Relaxed structures: In0.75Ga0.25As0.5P0.5/In0.25Al0.75As on InP(001)

Each layer is strained to the substrate's lattice, and an alloy is one quasirandom cell.

A superlattice of the two layers (Al17As36Ga6In25P12), relaxed in r2SCAN:
96
Lattice="8.3226 0 0 0 8.3226 0 0 0 34.5211" pbc="T T T"
Ga 4.228 0.034 0.751
In 8.264 0.035 0.759
In 4.249 4.133 0.811
In 8.214 4.115 0.797
As 2.189 0.02 2.127
As 2.074 4.151 2.224
As 6.137 0.114 2.308
P 6.227 4.043 2.388
In 6.223 6.21 3.724
In 2.109 6.27 3.724
In 2.131 2.063 3.767
Ga 6.193 2.119 3.783
P 8.222 2.083 5.051
P 0.002 6.239 5.127
P 4.26 2.098 5.239
As 4.171 6.232 5.335
In 8.262 0.019 6.524
Ga 4.228 0.075 6.574
Ga 4.181 4.092 6.627
In 8.314 4.142 6.569
As 2.168 0.029 7.924
P 6.152 0.018 7.948
P 2.186 4.132 7.952
P 6.144 4.146 7.973
In 2.15 6.213 9.449
In 6.179 6.259 9.407
In 2.092 2.109 9.495
In 6.224 2.066 9.452
P 8.306 2.094 10.9
As 8.303 6.222 10.924
As 4.172 1.99 11.067
As 4.19 6.338 11.1
In 8.31 0.058 12.415
Ga 4.179 0.025 12.53
In 4.22 4.145 12.532
In 8.251 4.094 12.461
As 2.148 0.017 13.917
As 6.181 0.114 13.975
P 6.248 4.046 14.038
As 2.062 4.152 13.962
Ga 6.221 2.127 15.448
In 6.259 6.206 15.389
In 2.11 2.084 15.524
In 2.066 6.248 15.487
P 8.193 2.17 16.809
P 4.299 2.09 16.911
P 8.286 6.15 16.91
As 4.204 6.243 17.005
In 8.242 0.026 18.218
Al 4.238 0.072 18.243
Al 8.258 4.134 18.182
Al 4.221 4.097 18.251
As 2.172 0.037 19.54
As 2.063 4.119 19.455
As 6.255 4.14 19.687
As 6.146 0.021 19.791
In 2.095 6.219 21.028
In 2.081 2.102 21.11
Al 6.236 2.101 21.131
Al 6.228 6.222 21.066
As 4.262 6.23 22.527
As 8.223 6.241 22.504
As 4.252 2.089 22.59
As 8.228 2.08 22.584
Al 4.199 4.181 23.891
Al 8.277 4.185 23.891
Al 4.203 8.299 23.898
Al 8.279 8.296 23.896
As 2.086 4.26 25.162
As 2.078 8.222 25.191
As 6.227 4.165 25.291
As 6.243 8.317 25.32
Al 2.095 6.222 26.644
In 2.098 2.095 26.654
Al 6.228 2.097 26.66
Al 6.229 6.224 26.657
As 8.315 6.133 27.974
As 4.172 6.237 28.043
As 4.271 2.079 28.144
As 8.216 2.184 28.075
Al 4.199 4.185 29.455
Al 8.271 4.187 29.488
Al 4.204 8.294 29.452
In 8.271 8.292 29.463
As 2.091 4.182 30.737
As 2.181 8.301 30.807
As 6.211 4.189 30.927
As 6.132 8.296 30.981
In 2.122 2.095 32.308
Al 6.205 2.08 32.29
In 2.12 6.226 32.383
Al 6.209 6.242 32.352
As 8.215 2.087 33.674
As 4.275 2.012 33.802
As 8.204 6.227 33.765
As 4.29 6.316 33.878
